Relaxed structures from a DFT study of Hf on Ru's site at the top of the slip by 1/3[1-100] on (0001) in Ru (P63/mmc)

They can include metastable forms and reference structures, such as a clean host or a free molecule. Learned potentials proposed many of the starting structures, and made any amorphous part.

A guest at one site (HfRu119), relaxed in r2SCAN with the slip held:
120
Lattice="8.1128 -4.6839 0 0 9.3679 0 0 0.8743 21.4274" pbc="T T T"
Ru 5.41 -1.563 0.981
Ru 1.352 0.779 0.99
Ru 4.057 0.779 0.99
Ru 6.763 0.781 0.984
Ru 0.001 3.122 0.994
Ru 2.704 3.124 0.982
Ru 5.408 3.122 0.994
Ru 8.111 3.121 0.981
Ru 1.35 5.467 0.984
Ru 4.058 5.467 0.984
Ru 6.759 5.465 0.984
Ru 2.704 7.808 0.992
Ru 8.108 -3.117 3.114
Ru 4.053 -0.787 3.12
Ru 6.765 -0.784 3.135
Ru 2.704 1.562 3.145
Ru 5.413 1.567 3.114
Ru 8.111 1.562 3.128
Ru 1.341 3.904 3.114
Ru 4.067 3.904 3.114
Ru 6.756 3.9 3.135
Ru 2.704 6.249 3.13
Ru 5.41 6.246 3.128
Ru 1.356 8.581 3.12
Ru 5.413 -1.563 5.239
Ru 1.344 0.773 5.23
Ru 4.065 0.773 5.23
Ru 6.759 0.776 5.24
Ru 2.704 3.15 5.206
Ru 8.108 3.121 5.239
Ru 1.348 5.467 5.236
Ru 4.06 5.467 5.236
Ru 6.763 5.46 5.24
Ru 0.017 3.116 5.267
Ru 5.391 3.116 5.267
Ru 2.704 7.817 5.253
Ru 8.104 1.565 7.343
Ru 2.704 6.239 7.329
Ru 5.418 6.249 7.343
Ru 8.041 -3.126 7.355
Ru 4.075 -0.836 7.373
Ru 6.761 -0.782 7.354
Ru 5.48 1.558 7.355
Ru 6.76 3.902 7.354
Ru 1.307 3.962 7.369
Ru 4.101 3.962 7.369
Ru 1.333 8.532 7.373
Hf 2.704 1.561 7.486
Ru 2.704 3.961 9.636
Ru 6.776 -3.022 9.68
Ru 2.704 -0.68 9.68
Ru 5.405 -0.681 9.672
Ru 8.103 -0.692 9.673
Ru 6.746 1.662 9.68
Ru 5.418 3.992 9.673
Ru 1.38 6.345 9.651
Ru 4.029 6.345 9.651
Ru 0.003 8.687 9.672
Ru 1.273 1.656 9.752
Ru 4.136 1.656 9.752
Ru 5.4 -2.249 11.773
Ru 8.102 -2.236 11.798
Ru 1.353 0.081 11.796
Ru 4.056 0.081 11.796
Ru 6.76 0.095 11.783
Ru 2.704 2.438 11.78
Ru 5.42 2.448 11.798
Ru 1.357 4.778 11.764
Ru 4.052 4.778 11.764
Ru 6.761 4.779 11.783
Ru 0.009 7.119 11.773
Ru 2.704 7.116 11.775
Ru 6.754 -3.029 13.894
Ru 2.704 -0.69 13.905
Ru 5.409 -0.689 13.894
Ru 1.353 1.655 13.902
Ru 4.055 1.655 13.902
Ru 6.767 1.655 13.894
Ru 0.003 4.003 13.897
Ru 2.704 3.999 13.888
Ru 5.406 4.003 13.897
Ru 1.352 6.336 13.891
Ru 4.057 6.336 13.891
Ru -0.001 8.679 13.894
Ru 5.408 -2.249 16.039
Ru 8.111 -2.246 16.033
Ru 1.351 0.092 16.038
Ru 4.057 0.092 16.038
Ru 6.761 0.093 16.038
Ru 2.704 2.437 16.037
Ru 5.41 2.438 16.033
Ru 1.351 4.777 16.038
Ru 4.057 4.777 16.038
Ru 6.761 4.777 16.038
Ru 0 7.119 16.039
Ru 2.704 7.12 16.036
Ru 6.762 -3.029 18.166
Ru 2.704 -0.686 18.167
Ru 5.408 -0.687 18.166
Ru 1.354 1.656 18.164
Ru 4.055 1.656 18.164
Ru 6.76 1.655 18.166
Ru 0.001 3.996 18.167
Ru 2.704 3.997 18.158
Ru 5.408 3.996 18.167
Ru 1.352 6.338 18.166
Ru 4.057 6.338 18.166
Ru 0 8.681 18.166
Ru 5.409 -2.248 20.284
Ru 1.354 0.094 20.283
Ru 4.055 0.094 20.283
Ru 6.763 0.093 20.285
Ru 0.002 2.437 20.281
Ru 2.704 2.437 20.301
Ru 5.407 2.437 20.281
Ru 1.352 4.775 20.283
Ru 4.057 4.775 20.283
Ru 6.759 4.777 20.285
Ru 0 7.12 20.284
Ru 2.704 7.122 20.28

A guest at one site (HfRu119), relaxed in r2SCAN with the slip held:
120
Lattice="8.1128 -4.6839 0 0 9.3679 0 0 0.8743 21.4274" pbc="T T T"
Ru 5.405 -1.559 0.985
Ru 1.352 0.779 1.006
Ru 4.065 0.772 0.973
Ru 6.759 0.78 0.983
Ru 0.002 3.136 0.971
Ru 2.702 3.136 0.971
Ru 5.412 3.125 0.985
Ru 8.1 3.12 0.972
Ru 1.352 5.461 0.987
Ru 4.058 5.464 0.983
Ru 6.752 5.456 0.973
Ru 2.717 7.803 0.972
Ru 8.092 -3.113 3.084
Ru 4.048 -0.774 3.139
Ru 6.756 -0.78 3.125
Ru 2.725 1.571 3.084
Ru 5.407 1.563 3.128
Ru 8.11 1.559 3.123
Ru 1.352 3.893 3.132
Ru 4.062 3.904 3.125
Ru 6.769 3.91 3.139
Ru 2.707 6.243 3.123
Ru 5.41 6.247 3.128
Ru 1.352 8.563 3.089
Ru 8.097 -1.524 5.247
Ru 2.72 3.16 5.247
Ru 1.352 5.465 5.236
Ru 5.409 -1.56 5.252
Hf 1.352 0.781 5.34
Ru 4.084 0.774 5.266
Ru 6.757 0.781 5.252
Ru 5.408 3.124 5.252
Ru 8.091 3.089 5.254
Ru 4.06 5.465 5.252
Ru 6.734 5.458 5.266
Ru 2.726 7.773 5.254
Ru 1.352 3.906 7.329
Ru 0.017 6.222 7.349
Ru 2.688 6.222 7.349
Ru 4.033 -0.782 7.359
Ru 6.747 -0.763 7.354
Ru 5.401 1.573 7.369
Ru 4.07 3.921 7.354
Ru 6.784 3.902 7.359
Ru 5.416 6.257 7.369
Ru 8.047 -3.072 7.469
Ru 2.77 1.612 7.469
Ru 1.352 8.473 7.479
Ru 6.738 -3.032 9.703
Ru 2.734 -0.67 9.7
Ru 5.397 -0.689 9.668
Ru 1.352 1.614 9.666
Ru 4.079 1.652 9.703
Ru 6.772 1.655 9.67
Ru 0.013 3.995 9.655
Ru 2.691 3.995 9.655
Ru 5.42 3.995 9.668
Ru 8.083 4.014 9.7
Ru 4.046 6.339 9.67
Ru 1.352 6.36 9.666
Ru 5.4 -2.246 11.782
Ru 1.352 0.094 11.787
Ru 4.063 0.097 11.791
Ru 6.766 0.089 11.765
Ru 0.004 2.438 11.778
Ru 2.701 2.438 11.778
Ru 5.417 2.438 11.782
Ru 8.11 2.434 11.777
Ru 1.352 4.776 11.763
Ru 4.051 4.773 11.765
Ru 6.754 4.781 11.791
Ru 2.707 7.118 11.777
Ru 6.761 -3.027 13.893
Ru 2.706 -0.688 13.897
Ru 5.412 -0.685 13.892
Ru 1.352 1.654 13.894
Ru 4.056 1.657 13.893
Ru 6.762 1.652 13.892
Ru 0.002 4 13.889
Ru 2.703 4 13.889
Ru 5.405 3.999 13.892
Ru 8.111 3.996 13.897
Ru 1.352 6.336 13.889
Ru 4.055 6.336 13.892
Ru 5.407 -2.248 16.033
Ru 1.352 0.094 16.033
Ru 4.056 0.095 16.034
Ru 6.761 0.093 16.032
Ru 0.001 2.436 16.03
Ru 2.704 2.436 16.03
Ru 5.41 2.435 16.033
Ru 8.112 2.435 16.033
Ru 1.352 4.778 16.031
Ru 4.056 4.777 16.032
Ru 6.761 4.779 16.034
Ru 2.705 7.119 16.033
Ru 6.764 -3.03 18.16
Ru 2.705 -0.686 18.16
Ru 5.407 -0.686 18.16
Ru 1.352 1.655 18.17
Ru 4.053 1.654 18.16
Ru 6.76 1.655 18.163
Ru 0.002 3.997 18.158
Ru 2.702 3.997 18.158
Ru 5.41 3.998 18.16
Ru 8.112 3.998 18.16
Ru 1.352 6.337 18.16
Ru 4.057 6.339 18.163
Ru 5.408 -2.248 20.278
Ru 1.352 0.094 20.286
Ru 4.055 0.094 20.285
Ru 6.76 0.094 20.276
Ru 0.001 2.436 20.286
Ru 2.703 2.436 20.286
Ru 5.41 2.436 20.278
Ru 1.352 4.776 20.284
Ru 4.057 4.778 20.276
Ru 6.762 4.778 20.285
Ru -0.001 7.118 20.276
Ru 2.705 7.118 20.276

A guest at one site (HfRu119), relaxed in r2SCAN with the slip held:
120
Lattice="8.1128 -4.6839 0 0 9.3679 0 0 0.8743 21.4274" pbc="T T T"
Ru 1.323 0.764 0.935
Ru 4.086 0.764 0.935
Ru 2.704 3.157 0.937
Ru 5.412 -1.56 0.982
Ru 6.761 0.777 0.98
Ru 0.007 3.118 0.995
Ru 5.402 3.118 0.995
Ru 8.109 3.124 0.982
Ru 1.354 5.468 0.981
Ru 4.055 5.468 0.981
Ru 6.761 5.461 0.98
Ru 2.704 7.813 0.992
Ru 8.067 -3.115 3.141
Ru 4.072 -0.824 3.139
Ru 6.759 -0.781 3.142
Hf 2.704 1.563 3.127
Ru 5.455 1.569 3.141
Ru 1.321 3.94 3.138
Ru 4.088 3.94 3.138
Ru 6.762 3.903 3.142
Ru 0 6.245 3.143
Ru 2.704 6.243 3.139
Ru 5.409 6.245 3.143
Ru 1.336 8.544 3.139
Ru 5.413 -1.56 5.27
Ru 1.331 0.763 5.319
Ru 4.077 0.763 5.319
Ru 6.762 0.775 5.274
Ru 0.009 3.121 5.262
Ru 2.704 3.148 5.307
Ru 5.4 3.121 5.262
Ru 8.108 3.123 5.27
Ru 1.355 5.471 5.268
Ru 4.054 5.471 5.268
Ru 6.76 5.459 5.274
Ru 2.704 7.814 5.257
Ru 8.09 -3.113 7.387
Ru 4.054 -0.802 7.394
Ru 6.761 -0.788 7.366
Ru 2.704 1.572 7.356
Ru 5.431 1.571 7.387
Ru 8.11 1.56 7.369
Ru 1.343 3.915 7.39
Ru 4.065 3.915 7.39
Ru 6.76 3.896 7.366
Ru 2.704 6.249 7.36
Ru 5.412 6.244 7.369
Ru 1.355 8.566 7.394
Ru 6.755 -3.028 9.677
Ru 2.704 -0.689 9.682
Ru 5.412 -0.682 9.677
Ru 1.353 1.651 9.671
Ru 4.056 1.651 9.671
Ru 6.767 1.655 9.677
Ru -0.001 3.997 9.676
Ru 2.704 3.99 9.669
Ru 5.409 3.997 9.676
Ru 8.109 4.002 9.677
Ru 1.351 6.342 9.669
Ru 4.058 6.342 9.669
Ru 5.407 -2.248 11.776
Ru 1.352 0.093 11.777
Ru 4.056 0.093 11.777
Ru 6.762 0.094 11.778
Ru 0.002 2.436 11.772
Ru 2.704 2.434 11.77
Ru 5.407 2.436 11.772
Ru 1.353 4.777 11.773
Ru 4.056 4.777 11.773
Ru 6.759 4.778 11.778
Ru 0.001 7.12 11.776
Ru 2.704 7.119 11.774
Ru 6.761 -3.028 13.887
Ru 2.704 -0.687 13.889
Ru 5.408 -0.687 13.888
Ru 1.355 1.656 13.887
Ru 4.054 1.656 13.887
Ru 6.76 1.655 13.887
Ru 0.002 3.996 13.888
Ru 2.704 3.996 13.885
Ru 5.406 3.996 13.888
Ru 1.351 6.339 13.887
Ru 4.057 6.339 13.887
Ru 0 8.681 13.888
Ru 5.409 -2.248 16.029
Ru 1.353 0.093 16.027
Ru 4.056 0.093 16.027
Ru 6.761 0.093 16.027
Ru 0.001 2.437 16.026
Ru 2.704 2.436 16.039
Ru 5.407 2.437 16.026
Ru 1.351 4.777 16.026
Ru 4.057 4.777 16.026
Ru 6.76 4.777 16.027
Ru 0 7.12 16.029
Ru 2.704 7.121 16.025
Ru 6.759 -3.03 18.155
Ru 2.704 -0.686 18.158
Ru 5.41 -0.688 18.155
Ru 1.352 1.654 18.159
Ru 4.057 1.654 18.159
Ru 6.762 1.654 18.155
Ru 0.002 3.996 18.16
Ru 2.704 3.998 18.159
Ru 5.407 3.996 18.16
Ru 8.112 3.996 18.155
Ru 1.351 6.341 18.155
Ru 4.057 6.341 18.155
Ru 5.409 -2.248 20.277
Ru 8.103 -2.239 20.268
Ru 1.356 0.081 20.268
Ru 4.052 0.081 20.268
Ru 6.764 0.092 20.28
Ru 2.704 2.437 20.296
Ru 5.418 2.445 20.268
Ru 1.338 4.781 20.267
Ru 4.07 4.781 20.267
Ru 6.758 4.776 20.28
Ru 0 7.12 20.277
Ru 2.704 7.121 20.278

A guest at one site (HfRu119), relaxed in r2SCAN with the slip held:
120
Lattice="8.1128 -4.6839 0 0 9.3679 0 0 0.8743 21.4274" pbc="T T T"
Ru 5.41 -1.563 0.994
Ru 8.099 -1.516 0.995
Hf 1.352 0.781 0.995
Ru 4.104 0.771 0.994
Ru 6.762 0.781 0.995
Ru 5.407 3.121 0.994
Ru 8.083 3.087 0.994
Ru 2.718 3.168 0.995
Ru 1.352 5.467 0.995
Ru 4.055 5.465 0.995
Ru 6.713 5.455 0.994
Ru 2.734 7.771 0.994
Ru 4.047 -0.775 3.141
Ru 1.352 3.896 3.141
Ru 6.77 3.909 3.141
Ru 8.086 -3.109 3.198
Ru 6.757 -0.782 3.152
Ru 2.731 1.575 3.198
Ru 5.41 1.564 3.154
Ru 4.06 3.902 3.152
Ru 0 6.244 3.153
Ru 2.704 6.244 3.153
Ru 5.407 6.247 3.154
Ru 1.352 8.554 3.2
Ru 5.407 -1.559 5.265
Ru 1.352 0.78 5.265
Ru 4.063 0.771 5.281
Ru 6.761 0.778 5.27
Ru 0.003 3.137 5.278
Ru 2.701 3.137 5.278
Ru 5.41 3.125 5.265
Ru 8.098 3.118 5.282
Ru 1.352 5.465 5.262
Ru 4.056 5.462 5.27
Ru 6.754 5.455 5.281
Ru 2.719 7.802 5.282
Ru 8.111 -3.115 7.373
Ru 4.051 -0.779 7.372
Ru 6.758 -0.781 7.373
Ru 2.706 1.569 7.373
Ru 5.411 1.56 7.374
Ru 1.352 3.904 7.364
Ru 4.06 3.903 7.373
Ru 6.766 3.905 7.372
Ru 0 6.24 7.374
Ru 2.705 6.24 7.374
Ru 5.407 6.244 7.374
Ru 1.352 8.58 7.371
Ru 6.759 -3.03 9.669
Ru 2.705 -0.685 9.672
Ru 5.41 -0.687 9.668
Ru 1.352 1.647 9.667
Ru 4.058 1.654 9.669
Ru 6.761 1.656 9.673
Ru 0 3.998 9.667
Ru 2.704 3.998 9.667
Ru 5.407 3.997 9.668
Ru 1.352 6.342 9.67
Ru 4.056 6.34 9.673
Ru 0 8.683 9.672
Ru 5.41 -2.248 11.769
Ru 1.352 0.094 11.771
Ru 4.056 0.094 11.77
Ru 6.763 0.093 11.768
Ru 0.002 2.436 11.767
Ru 2.702 2.436 11.767
Ru 5.407 2.436 11.769
Ru 1.352 4.777 11.768
Ru 4.055 4.777 11.768
Ru 6.761 4.778 11.77
Ru 0 7.12 11.77
Ru 2.705 7.12 11.77
Ru 6.763 -3.03 13.881
Ru 2.705 -0.686 13.882
Ru 5.408 -0.686 13.88
Ru 1.352 1.655 13.896
Ru 4.055 1.654 13.881
Ru 6.76 1.655 13.882
Ru 0.002 3.997 13.881
Ru 2.702 3.997 13.881
Ru 5.409 3.998 13.88
Ru 8.112 3.998 13.882
Ru 1.352 6.338 13.881
Ru 4.057 6.339 13.882
Ru 5.406 -2.248 16.021
Ru 1.352 0.091 16.026
Ru 4.056 0.094 16.028
Ru 6.759 0.095 16.021
Ru -0.001 2.437 16.026
Ru 2.705 2.437 16.026
Ru 5.411 2.436 16.021
Ru 8.112 2.434 16.022
Ru 1.352 4.778 16.026
Ru 4.058 4.779 16.021
Ru 6.762 4.778 16.028
Ru 2.705 7.118 16.022
Ru 6.751 -3.04 18.142
Ru 2.719 -0.69 18.143
Ru 4.066 1.644 18.142
Ru 0.004 4.011 18.142
Ru 2.7 4.011 18.142
Ru 8.098 3.994 18.143
Ru 5.407 -0.686 18.159
Ru 1.352 1.655 18.168
Ru 6.761 1.655 18.155
Ru 5.41 3.998 18.159
Ru 1.352 6.337 18.158
Ru 4.057 6.339 18.155
Ru 8.086 -2.233 20.231
Ru 1.352 0.062 20.23
Ru 2.732 2.451 20.231
Ru 5.408 -2.245 20.275
Ru 4.049 0.098 20.292
Ru 6.757 0.093 20.275
Ru 5.409 2.439 20.275
Ru 1.352 4.77 20.289
Ru 4.06 4.777 20.275
Ru 6.768 4.782 20.292
Ru 0.002 7.117 20.274
Ru 2.702 7.117 20.274

A guest at one site (HfRu119), relaxed in r2SCAN with the slip held:
120
Lattice="8.1128 -4.6839 0 0 9.3679 0 0 0.8743 21.4274" pbc="T T T"
Ru 5.407 -1.559 1.002
Ru 1.352 0.78 0.988
Ru 4.067 0.771 1.018
Ru 6.76 0.78 1.005
Ru 0.003 3.138 1.017
Ru 2.701 3.138 1.017
Ru 5.411 3.125 1.002
Ru 8.098 3.117 1.019
Ru 1.352 5.462 1.002
Ru 4.057 5.464 1.005
Ru 6.75 5.455 1.018
Ru 2.719 7.801 1.019
Ru 4.055 -0.781 3.147
Ru 0 1.563 3.145
Ru 2.704 1.563 3.145
Ru 1.352 3.902 3.146
Ru 6.763 3.903 3.147
Ru 1.352 8.586 3.146
Ru 6.759 -0.778 3.152
Ru 5.411 1.561 3.152
Ru 8.111 1.558 3.151
Ru 4.058 3.906 3.152
Ru 2.706 6.242 3.151
Ru 5.406 6.245 3.152
Ru 5.408 -1.56 5.264
Ru 1.352 0.782 5.255
Ru 4.053 0.779 5.265
Ru 6.76 0.781 5.263
Ru 0.001 3.123 5.264
Ru 2.704 3.123 5.264
Ru 5.409 3.124 5.264
Ru 1.352 5.464 5.263
Ru 4.057 5.465 5.263
Ru 6.764 5.463 5.265
Ru 0 7.806 5.265
Ru 2.704 7.806 5.265
Ru 4.056 -0.782 7.363
Ru 6.761 -0.779 7.363
Ru 0 1.562 7.367
Ru 2.704 1.562 7.367
Ru 5.406 1.56 7.363
Ru 1.352 3.905 7.36
Ru 4.056 3.905 7.363
Ru 6.761 3.902 7.363
Ru 0.001 6.243 7.362
Ru 2.704 6.243 7.362
Ru 5.411 6.244 7.363
Ru 1.352 8.589 7.365
Ru 6.76 -3.032 9.658
Ru 2.703 -0.684 9.657
Ru 5.408 -0.685 9.658
Ru 1.352 1.654 9.674
Ru 4.057 1.652 9.658
Ru 6.761 1.656 9.661
Ru 0.001 3.995 9.656
Ru 2.703 3.995 9.656
Ru 5.409 3.999 9.658
Ru 1.352 6.338 9.658
Ru 4.057 6.34 9.661
Ru 0.001 8.683 9.657
Ru 5.407 -2.247 11.758
Ru 1.352 0.092 11.765
Ru 4.056 0.094 11.762
Ru 6.76 0.094 11.757
Ru 0 2.435 11.765
Ru 2.704 2.435 11.765
Ru 5.41 2.437 11.758
Ru 1.352 4.778 11.76
Ru 4.057 4.778 11.757
Ru 6.761 4.778 11.762
Ru 0 7.118 11.759
Ru 2.704 7.118 11.759
Ru 6.751 -3.039 13.865
Ru 2.72 -0.689 13.865
Ru 5.407 -0.685 13.879
Ru 4.067 1.645 13.865
Ru 1.352 1.654 13.896
Ru 6.76 1.654 13.875
Ru 0.004 4.011 13.863
Ru 2.7 4.011 13.863
Ru 5.41 3.999 13.879
Ru 8.097 3.995 13.865
Ru 1.352 6.336 13.88
Ru 4.057 6.338 13.875
Ru 5.408 -2.245 16.02
Ru 8.084 -2.231 15.971
Ru 1.352 0.058 15.971
Ru 4.049 0.098 16.034
Ru 6.757 0.093 16.023
Ru 5.409 2.439 16.02
Ru 2.733 2.453 15.971
Ru 1.352 4.772 16.033
Ru 4.06 4.777 16.023
Ru 6.768 4.782 16.034
Ru 0.002 7.116 16.021
Ru 2.702 7.116 16.021
Ru 6.717 -3.038 18.165
Ru 2.733 -0.721 18.166
Ru 5.41 -0.688 18.167
Ru 8.1 -0.645 18.165
Ru 4.1 1.646 18.165
Hf 1.352 1.655 18.158
Ru 6.762 1.655 18.167
Ru 2.718 4.039 18.165
Ru 5.407 3.995 18.167
Ru 8.084 3.963 18.166
Ru 1.352 6.342 18.169
Ru 4.056 6.339 18.167
Ru 5.407 -2.245 20.301
Ru 8.086 -2.233 20.349
Ru 1.352 0.062 20.348
Ru 4.049 0.098 20.289
Ru 6.757 0.094 20.3
Ru 5.41 2.439 20.301
Ru 2.731 2.451 20.349
Ru 1.352 4.771 20.288
Ru 4.06 4.778 20.3
Ru 6.768 4.782 20.289
Ru 0.002 7.116 20.301
Ru 2.703 7.116 20.301
